Relaxed structures from a DFT study of Na on Ga's site at the threading screw (c-type) dislocation in GaN (P63mc)

They can include metastable forms and reference structures, such as a clean host or a free molecule. Learned potentials proposed many of the starting structures, and made any amorphous part.

The defect in the dipole's cell (Ga335N336Na, charge -2), relaxed in r2SCAN:
672
Lattice="17.5781 -19.2567 2.5678 20.6375 19.2567 -2.5087 0 0 10.3674" pbc="T T T"
N 15.382 13.301 -1.416
N 16.968 10.533 -1.347
N 23.316 10.56 -1.296
N 24.897 13.329 -1.286
N 20.142 10.55 -1.243
N 18.548 13.312 -1.202
N 21.724 13.322 -1.163
N 20.116 16.085 -0.961
N 23.293 16.093 -0.993
Ga 13.751 8.702 -0.924
Ga 26.528 8.722 -0.868
Ga 15.347 11.461 -0.816
Ga 15.345 5.952 -0.658
Ga 24.936 5.975 -0.654
Ga 16.943 8.705 -0.687
Ga 23.336 8.722 -0.655
Ga 24.928 11.474 -0.723
Ga 20.139 8.716 -0.594
Ga 18.537 11.462 -0.626
Ga 21.733 11.469 -0.596
Ga 16.93 14.221 -0.596
Ga 18.544 5.964 -0.504
Ga 21.74 5.975 -0.5
Ga 20.125 14.217 -0.47
Ga 23.321 14.222 -0.509
N 4.255 3.24 -0.251
Ga 16.954 3.215 -0.322
Ga 20.147 3.225 -0.269
Ga 23.334 3.239 -0.328
Ga 18.507 16.97 -0.265
Ga 21.698 16.968 -0.232
N 32.964 3.32 -0.067
Ga 12.197 0.463 0.025
Ga 15.385 0.469 -0.002
Ga 18.57 0.472 0.011
Ga 21.742 0.484 0.022
Ga 24.886 0.516 -0.001
N 7.496 3.229 0.06
N 9.262 0.39 0.237
Ga 2.635 2.287 0.23
Ga 17.009 -2.282 0.329
Ga 23.387 -2.261 0.381
Ga 5.828 2.286 0.354
Ga 34.45 2.297 0.363
Ga 13.826 -2.282 0.488
Na 31.274 1.963 0.511
N 9.051 5.948 0.501
N 31.22 5.973 0.498
Ga 26.567 -2.233 0.598
N 29.385 3.303 0.727
N 10.618 8.701 0.69
Ga 24.981 -5.015 0.775
N 8.948 -3.144 0.784
N 10.738 3.214 0.809
Ga 32.871 4.989 0.832
N 29.654 8.744 0.755
N 7.431 -5.923 0.929
Ga 12.244 -5.023 0.916
Ga 10.634 -2.244 0.945
Ga 9.049 2.385 0.874
Ga 7.391 5.032 0.872
N 12.22 5.943 0.97
N 28.04 6.012 0.971
N 13.792 8.695 1.032
Ga 26.567 -7.783 1.072
N 31.376 -3.155 1.097
Ga 8.985 7.779 1.146
N 26.474 8.751 1.086
N 15.392 11.437 1.138
Ga 10.65 -7.773 1.153
Ga 28.154 -4.994 1.164
N 24.896 11.504 1.232
N 5.814 -3.163 1.32
N 15.371 5.92 1.299
N 24.896 5.961 1.3
N 16.964 8.685 1.267
N 23.312 8.723 1.298
N 18.556 11.459 1.327
Ga 29.741 -7.783 1.43
Ga 9.063 -4.985 1.371
N 13.799 3.138 1.441
N 26.448 3.176 1.378
Ga 10.581 5.025 1.39
Ga 29.694 5.016 1.372
N 20.139 8.704 1.359
N 21.727 11.48 1.358
N 16.983 14.217 1.356
N 23.31 14.255 1.445
Ga 7.479 -7.773 1.511
N 34.516 -3.161 1.488
Ga 29.753 -2.154 1.495
N 18.55 5.932 1.451
N 21.727 5.948 1.454
Ga 12.163 7.788 1.531
N 20.142 14.235 1.483
Ga 31.328 -5.015 1.646
N 16.969 3.166 1.636
N 23.316 3.184 1.629
Ga 28.107 7.82 1.574
Ga 13.757 10.539 1.633
N 7.162 -0.371 1.667
N 28.236 0.378 1.711
N 20.147 3.18 1.687
Ga 26.519 10.572 1.73
N 18.558 16.997 1.687
N 21.718 17.003 1.721
Ga 5.876 -5.032 1.791
N 1.019 -0.408 1.846
N 4.163 -0.39 1.806
N 32.822 -0.312 1.829
Ga 26.536 5.054 1.838
Ga 15.347 7.784 1.836
Ga 15.37 13.26 1.816
Ga 7.395 -2.253 1.894
N 36.055 -0.402 1.898
Ga 28.143 2.336 1.855
Ga 13.751 5.029 1.868
Ga 24.933 7.81 1.865
Ga 16.951 10.528 1.883
Ga 23.334 10.559 1.934
Ga 24.927 13.321 1.942
N 29.544 -0.245 2.039
N 12.251 0.292 1.98
N 15.413 0.397 1.954
N 18.586 0.42 1.967
N 21.77 0.425 1.979
N 24.967 0.415 1.962
Ga 18.546 7.791 1.998
Ga 21.741 7.803 2.009
Ga 20.142 10.545 1.986
Ga 18.545 13.286 2.025
Ga 32.89 -2.243 2.101
Ga 12.229 2.221 2.057
Ga 16.95 5.043 2.1
Ga 23.342 5.058 2.098
Ga 21.733 13.303 2.066
N 18.628 -16.022 2.246
Ga 4.246 -2.279 2.189
N 2.62 2.352 2.186
Ga 20.148 5.051 2.17
Ga 23.32 16.059 2.234
N 15.445 -16.03 2.299
N 17.016 -2.334 2.284
N 20.207 -2.325 2.265
N 23.41 -2.324 2.341
Ga 8.804 0.344 2.312
Ga 15.38 2.29 2.322
Ga 24.938 2.317 2.301
N 5.805 2.379 2.304
N 34.416 2.37 2.34
Ga 20.126 16.045 2.267
N 13.838 -2.357 2.44
Ga 18.564 2.301 2.403
Ga 21.751 2.31 2.406
N 17.007 -13.284 2.501
N 20.214 -13.283 2.51
N 18.614 -5.067 2.488
N 21.811 -5.063 2.533
N 18.61 -10.545 2.607
N 17.014 -7.805 2.634
N 20.213 -7.805 2.618
N 15.419 -5.076 2.59
N 26.645 -2.343 2.578
Ga 2.592 0.462 2.586
Ga 5.713 0.473 2.586
Ga 34.447 0.471 2.646
N 13.806 -13.25 2.658
N 23.425 -13.291 2.691
N 15.411 -10.535 2.688
N 21.815 -10.546 2.683
N 25.008 -5.053 2.731
Ga 17.007 -0.451 2.705
Ga 20.186 -0.443 2.708
Ga 23.378 -0.43 2.734
Ga 26.593 -0.419 2.738
Ga 37.638 0.457 2.654
Ga 31.317 0.672 2.716
Ga 17.026 -16.976 2.796
N 13.813 -7.809 2.803
N 23.412 -7.802 2.752
Ga 13.846 -0.457 2.758
N 8.964 2.271 2.83
N 7.421 5.059 2.826
N 32.84 5.115 2.805
N 25.014 -10.555 2.913
N 12.197 -10.527 2.92
N 12.233 -5.085 2.868
N 10.681 -2.418 2.904
N 31.108 2.524 2.856
N 26.6 -7.806 3.027
Ga 18.619 -3.199 2.982
Ga 21.807 -3.188 3.015
Ga 4.197 3.211 2.975
Ga 15.405 -14.229 3.113
Ga 18.602 -14.222 3.056
Ga 21.79 -14.221 3.146
N 10.609 -7.763 3.11
N 28.2 -5.074 3.121
Ga 15.445 -3.208 3.073
Ga 10.716 -0.533 3.111
N 9.03 7.764 3.104
Ga 17.011 -11.473 3.237
Ga 20.199 -11.467 3.239
Ga 17.029 -5.958 3.208
Ga 20.21 -5.95 3.183
Ga 25.008 -3.163 3.18
Ga 32.802 3.232 3.226
Ga 15.432 -8.716 3.347
Ga 18.613 -8.713 3.258
Ga 21.796 -8.707 3.322
Ga 23.393 -5.941 3.307
N 9.011 -4.987 3.332
Ga 7.374 3.178 3.272
N 29.604 5.077 3.333
Ga 13.828 -11.463 3.392
Ga 23.382 -11.469 3.401
N 29.786 -7.803 3.387
Ga 13.853 -5.973 3.391
Ga 12.303 -3.238 3.371
N 29.93 -2.488 3.438
N 10.626 4.971 3.352
Ga 24.974 -8.712 3.532
N 7.433 -7.747 3.468
N 12.204 7.75 3.49
N 28.058 7.82 3.532
Ga 12.237 -8.706 3.58
Ga 26.559 -5.952 3.591
N 31.42 -5.092 3.596
N 13.792 10.523 3.589
Ga 10.647 -11.479 3.695
Ga 10.655 -5.933 3.736
N 5.846 -4.977 3.749
Ga 28.195 -3.234 3.67
Ga 8.977 5.925 3.725
Ga 31.275 5.951 3.714
N 26.485 10.575 3.686
N 27.946 2.262 3.82
N 13.796 4.986 3.826
N 26.458 5.05 3.798
N 15.378 7.761 3.791
N 24.895 7.806 3.82
N 16.97 10.528 3.836
N 15.387 13.289 3.767
Ga 9.064 -8.694 3.916
Ga 28.151 -8.712 3.858
N 7.43 -2.17 3.853
Ga 29.642 3.223 3.924
Ga 10.572 8.7 3.917
N 20.144 10.546 3.939
N 23.315 10.562 3.888
N 24.897 13.332 3.898
Ga 29.753 -5.963 4.008
Ga 9.079 -3.165 3.988
N 33.006 -2.272 4.042
N 12.241 2.179 4.002
Ga 10.563 3.138 4.001
N 18.555 7.777 3.951
N 21.727 7.793 3.962
Ga 29.702 8.722 3.982
N 18.558 13.3 3.978
N 21.727 13.32 4.02
N 4.257 -2.232 4.144
Ga 29.731 -0.704 4.105
N 16.966 5.012 4.055
N 20.139 5.027 4.124
N 23.304 5.04 4.053
Ga 7.478 -5.93 4.156
Ga 12.153 5.933 4.198
Ga 28.105 5.984 4.192
N 20.125 16.078 4.222
N 23.296 16.093 4.191
Ga 31.403 -3.297 4.347
N 15.382 2.249 4.276
N 24.866 2.282 4.253
Ga 13.751 8.7 4.26
Ga 26.521 8.734 4.317
N 18.556 2.266 4.358
N 21.723 2.276 4.36
Ga 15.349 11.452 4.369
Ga 5.895 -3.176 4.545
N 2.648 0.502 4.538
N 5.85 0.535 4.519
Ga 15.345 5.951 4.526
Ga 24.928 5.984 4.528
Ga 16.943 8.702 4.497
Ga 23.333 8.725 4.528
Ga 24.926 11.478 4.461
N 34.509 0.494 4.599
N 37.679 0.494 4.608
Ga 26.512 3.252 4.593
Ga 20.139 8.714 4.589
Ga 18.541 11.454 4.557
Ga 21.734 11.468 4.588
Ga 16.943 14.2 4.586
Ga 34.53 -3.23 4.707
N 13.776 -0.505 4.714
N 16.976 -0.488 4.66
N 20.155 -0.481 4.662
N 23.309 -0.48 4.687
N 26.39 -0.49 4.697
N 31.307 0.364 4.652
Ga 13.743 3.201 4.663
Ga 18.544 5.963 4.68
Ga 21.737 5.976 4.683
Ga 20.129 14.211 4.713
Ga 23.321 14.222 4.675
N 17.004 -16.914 4.754
N 18.599 -3.224 4.937
Ga 7.504 -0.404 4.906
Ga 28.004 0.523 4.895
N 4.251 3.24 4.932
Ga 16.954 3.214 4.862
Ga 20.145 3.225 4.916
Ga 23.327 3.242 4.858
Ga 18.517 16.956 4.919
N 18.604 -14.173 5.011
N 15.393 -3.228 5.029
N 21.802 -3.223 4.972
Ga 32.914 -0.513 5.028
Ga 4.254 -0.449 5.039
Ga 21.702 16.965 4.951
N 15.403 -14.172 5.073
N 21.8 -14.167 5.1
N 20.211 -5.963 5.138
N 25.011 -3.222 5.141
Ga 1.051 -0.458 5.074
Ga 36.079 -0.466 5.123
N 10.465 -0.403 5.092
N 17.006 -11.438 5.192
N 20.208 -11.438 5.193
N 18.61 -8.701 5.212
N 17.007 -5.962 5.163
Ga 12.197 0.463 5.209
Ga 15.385 0.469 5.181
Ga 18.569 0.472 5.195
Ga 21.74 0.484 5.206
Ga 24.884 0.514 5.181
N 7.495 3.229 5.243
N 32.836 3.239 5.207
N 13.806 -11.425 5.348
N 15.407 -8.696 5.302
N 21.813 -8.706 5.276
N 13.797 -5.957 5.348
N 23.416 -5.966 5.263
N 12.168 -3.202 5.335
N 23.409 -11.452 5.355
N 9.262 0.39 5.421
Ga 2.629 2.288 5.412
Ga 15.39 -16.056 5.52
Ga 18.591 -16.051 5.475
N 12.199 -8.692 5.537
N 25.012 -8.724 5.489
N 26.612 -5.97 5.549
Ga 17.009 -2.282 5.513
Ga 20.197 -2.277 5.493
Ga 5.825 2.286 5.537
N 28.23 -3.198 5.626
Ga 23.385 -2.262 5.565
Ga 34.461 2.27 5.551
Ga 17.001 -13.305 5.728
Ga 20.188 -13.298 5.738
N 10.603 -11.444 5.654
N 10.592 -5.928 5.696
Ga 18.612 -5.033 5.718
Ga 13.826 -2.282 5.672
N 9.05 5.946 5.685
N 31.22 5.971 5.674
Ga 18.603 -10.546 5.837
N 28.198 -8.732 5.816
Ga 20.203 -7.787 5.847
Ga 15.427 -5.037 5.821
Ga 21.799 -5.027 5.762
Ga 26.565 -2.232 5.779
Ga 31.273 2.26 5.844
Ga 13.821 -13.296 5.874
Ga 23.372 -13.304 5.917
Ga 15.421 -10.545 5.918
Ga 21.79 -10.544 5.912
N 9.019 -8.688 5.873
Ga 17.019 -7.79 5.865
N 29.574 3.205 5.884
N 10.618 8.697 5.873
N 29.655 8.735 5.94
Ga 13.832 -7.791 6.033
Ga 23.389 -7.786 5.98
N 29.794 -5.961 5.966
Ga 24.981 -5.016 5.958
N 8.949 -3.142 5.967
N 10.737 3.213 5.993
Ga 32.871 5.026 6.037
Ga 24.976 -10.556 6.141
Ga 12.235 -10.544 6.146
N 7.431 -5.92 6.113
Ga 12.244 -5.022 6.1
Ga 10.635 -2.243 6.128
Ga 9.049 2.385 6.058
Ga 7.39 5.031 6.056
N 28.064 5.967 6.149
N 12.22 5.942 6.154
N 13.792 8.691 6.216
Ga 10.65 -7.769 6.336
Ga 26.565 -7.788 6.254
Ga 28.146 -5.011 6.346
N 31.399 -3.183 6.274
Ga 8.983 7.777 6.33
N 26.486 8.734 6.272
N 15.394 11.428 6.322
N 24.901 11.497 6.416
N 5.816 -3.162 6.503
Ga 29.713 5.004 6.539
N 15.371 5.918 6.483
N 24.908 5.951 6.485
N 16.966 8.681 6.451
N 20.142 8.7 6.543
N 23.317 8.718 6.483
N 18.562 11.449 6.511
N 21.73 11.476 6.542
N 16.996 14.191 6.539
Ga 29.741 -7.788 6.614
Ga 9.064 -4.984 6.555
N 13.799 3.137 6.625
N 26.508 3.166 6.553
Ga 10.581 5.024 6.574
N 18.553 5.93 6.635
N 21.733 5.944 6.638
N 23.313 14.251 6.629
Ga 7.478 -7.769 6.694
N 34.545 -3.196 6.659
Ga 29.723 -2.241 6.651
Ga 12.163 7.786 6.715
N 20.146 14.23 6.667
Ga 31.333 -5.032 6.839
N 16.971 3.165 6.82
N 23.335 3.181 6.814
Ga 28.117 7.796 6.756
Ga 13.756 10.536 6.817
N 7.164 -0.371 6.851
N 28.225 0.345 6.864
N 20.154 3.178 6.872
Ga 26.525 10.563 6.914
N 18.559 16.986 6.873
N 21.721 16.999 6.905
Ga 5.877 -5.031 6.974
N 1.029 -0.411 7.029
N 4.167 -0.39 6.989
N 32.937 -0.418 6.972
Ga 26.543 5.043 7.031
Ga 15.347 7.782 7.02
Ga 24.937 7.803 7.05
Ga 15.372 13.254 6.998
Ga 7.397 -2.253 7.078
N 36.082 -0.418 7.081
N 15.413 0.396 7.138
N 24.974 0.411 7.144
Ga 28.174 2.289 7.055
Ga 13.751 5.028 7.052
Ga 16.953 10.524 7.067
Ga 23.338 10.556 7.118
Ga 24.93 13.317 7.126
N 29.497 -0.334 7.185
N 12.251 0.291 7.164
N 18.587 0.419 7.151
N 21.772 0.425 7.163
Ga 12.23 2.22 7.241
Ga 18.548 7.789 7.182
Ga 21.744 7.8 7.194
Ga 20.146 10.54 7.171
Ga 18.552 13.274 7.211
Ga 21.736 13.3 7.25
Ga 32.926 -2.31 7.289
Ga 16.952 5.042 7.284
Ga 23.347 5.055 7.284
N 18.617 -16.02 7.43
Ga 4.248 -2.279 7.372
N 20.206 -2.325 7.449
N 2.625 2.351 7.368
Ga 20.151 5.05 7.355
Ga 23.322 16.057 7.418
N 15.41 -16.02 7.476
N 17.016 -2.334 7.468
N 23.406 -2.323 7.524
Ga 8.806 0.345 7.495
Ga 15.382 2.289 7.505
Ga 24.962 2.313 7.482
N 34.471 2.335 7.503
N 5.807 2.38 7.487
Ga 20.129 16.042 7.45
N 13.837 -2.358 7.624
Ga 18.568 2.301 7.587
Ga 21.761 2.309 7.59
N 17.003 -13.285 7.684
N 20.212 -13.284 7.693
N 18.613 -5.068 7.672
N 21.808 -5.063 7.717
N 13.796 -13.277 7.833
N 18.608 -10.547 7.791
N 17.011 -7.808 7.818
N 20.211 -7.806 7.801
N 15.419 -5.077 7.774
N 26.636 -2.35 7.759
Ga 34.478 0.44 7.842
Ga 2.598 0.462 7.769
Ga 5.715 0.474 7.77
Ga 31.378 0.456 7.783
Ga 37.651 0.454 7.837
N 31.275 2.353 7.837
N 23.423 -13.293 7.874
N 15.405 -10.545 7.872
N 21.813 -10.548 7.867
N 23.409 -7.805 7.936
N 25.002 -5.058 7.913
Ga 13.846 -0.458 7.942
Ga 17.007 -0.451 7.889
Ga 20.187 -0.443 7.892
Ga 23.38 -0.43 7.918
Ga 26.594 -0.427 7.931
Ga 17.011 -16.97 7.975
N 13.812 -7.812 7.987
N 8.965 2.272 8.014
N 7.421 5.059 8.01
N 32.838 5.106 7.971
N 25.012 -10.56 8.096
N 12.197 -10.533 8.104
N 12.233 -5.087 8.052
N 10.681 -2.419 8.088
Ga 18.601 -14.222 8.241
N 26.593 -7.819 8.209
Ga 18.618 -3.199 8.166
Ga 21.805 -3.188 8.199
Ga 4.2 3.211 8.159
Ga 15.408 -14.228 8.307
Ga 21.788 -14.222 8.33
N 10.61 -7.767 8.294
N 28.178 -5.109 8.303
Ga 15.445 -3.209 8.257
Ga 10.716 -0.534 8.295
N 9.031 7.765 8.288
Ga 17.011 -11.474 8.422
Ga 20.197 -11.467 8.423
Ga 18.612 -8.714 8.442
Ga 17.028 -5.96 8.392
Ga 20.208 -5.951 8.367
Ga 25.001 -3.167 8.363
Ga 32.884 3.204 8.419
Ga 15.429 -8.721 8.531
Ga 21.794 -8.708 8.506
Ga 23.388 -5.943 8.49
N 9.011 -4.989 8.516
Ga 7.375 3.179 8.456
N 10.627 4.971 8.536
N 29.631 5.014 8.498
Ga 13.825 -11.473 8.577
Ga 23.38 -11.471 8.585
N 29.784 -7.811 8.571
Ga 13.853 -5.975 8.575
Ga 12.303 -3.24 8.555
N 29.884 -2.606 8.561
Ga 24.969 -8.719 8.717
N 7.434 -7.752 8.652
N 12.204 7.751 8.674
N 28.069 7.793 8.711
Ga 12.237 -8.71 8.764
Ga 26.544 -5.97 8.778
N 31.419 -5.112 8.786
N 13.792 10.527 8.774
Ga 10.648 -11.479 8.883
Ga 10.655 -5.936 8.92
N 5.847 -4.979 8.933
Ga 28.16 -3.275 8.86
Ga 8.977 5.926 8.909
Ga 31.287 5.929 8.91
N 26.489 10.565 8.869
Ga 28.149 -8.716 9.042
N 7.431 -2.171 9.037
N 27.956 2.202 8.998
N 13.796 4.986 9.01
N 26.471 5.028 8.986
N 15.378 7.763 8.975
N 24.9 7.798 9.004
Ga 9.064 -8.7 9.1
N 18.555 7.779 9.135
N 21.728 7.793 9.146
Ga 10.573 8.701 9.101
Ga 29.748 -5.97 9.19
Ga 9.079 -3.167 9.172
N 33.025 -2.352 9.224
Ga 29.674 -0.816 9.197
N 12.241 2.179 9.185
Ga 10.564 3.139 9.185
Ga 29.605 3.212 9.223
N 16.967 5.013 9.239
N 23.308 5.038 9.237
Ga 29.704 8.713 9.167
Ga 7.478 -5.933 9.34
N 4.258 -2.233 9.328
N 20.141 5.027 9.308
N 24.875 2.279 9.43
Ga 12.154 5.934 9.381
Ga 28.12 5.958 9.392
Ga 31.384 -3.3 9.523
N 15.382 2.249 9.459
N 18.558 2.266 9.541
N 21.727 2.275 9.543
N 31.28 0.041 9.597
Ga 5.895 -3.177 9.728
N 2.647 0.5 9.722
N 5.85 0.535 9.702
N 16.976 -0.488 9.844
N 20.156 -0.481 9.846
N 34.484 0.471 9.798
N 37.677 0.488 9.791
Ga 13.743 3.202 9.847
Ga 26.532 3.231 9.793
N 17.017 -16.917 9.931
Ga 34.541 -3.26 9.897
N 13.777 -0.506 9.898
N 23.31 -0.48 9.87
N 26.39 -0.493 9.895
N 18.6 -3.224 10.121
Ga 7.504 -0.405 10.09
Ga 28.038 0.468 10.107
N 18.604 -14.173 10.196
N 15.393 -3.229 10.213
N 21.803 -3.223 10.156
Ga 32.887 -0.556 10.196
Ga 4.254 -0.45 10.223
N 15.402 -14.178 10.262
N 21.801 -14.167 10.284
N 17.006 -5.963 10.346
N 20.211 -5.963 10.322
N 25.012 -3.223 10.324
Ga 1.05 -0.462 10.257
Ga 36.07 -0.469 10.306
N 10.464 -0.404 10.276
N 17.006 -11.44 10.375
N 20.208 -11.438 10.376
N 18.61 -8.702 10.396
N 23.417 -5.966 10.447
N 23.409 -11.451 10.539
N 13.805 -11.434 10.529
N 15.406 -8.699 10.485
N 21.814 -8.705 10.46
N 13.797 -5.959 10.531
N 12.168 -3.203 10.519
Ga 15.413 -16.066 10.714
Ga 18.599 -16.052 10.658
N 12.198 -8.698 10.721
N 25.013 -8.722 10.674
N 26.615 -5.965 10.737
Ga 20.198 -2.277 10.677
N 10.603 -11.462 10.84
N 28.243 -3.177 10.825
Ga 17.001 -13.306 10.915
Ga 20.188 -13.297 10.922
N 10.591 -5.931 10.879
Ga 18.612 -5.033 10.902
Ga 21.799 -5.027 10.946
Ga 18.603 -10.546 11.021
N 28.198 -8.73 11
Ga 17.018 -7.791 11.049
Ga 20.203 -7.787 11.031
Ga 15.426 -5.038 11.004
Ga 13.815 -13.306 11.075
Ga 23.373 -13.303 11.101
Ga 15.419 -10.548 11.102
Ga 21.79 -10.544 11.096
N 9.019 -8.696 11.056
N 29.793 -5.956 11.149
Ga 13.831 -7.793 11.217
Ga 23.389 -7.785 11.165
Ga 12.234 -10.552 11.331
Ga 24.976 -10.555 11.325
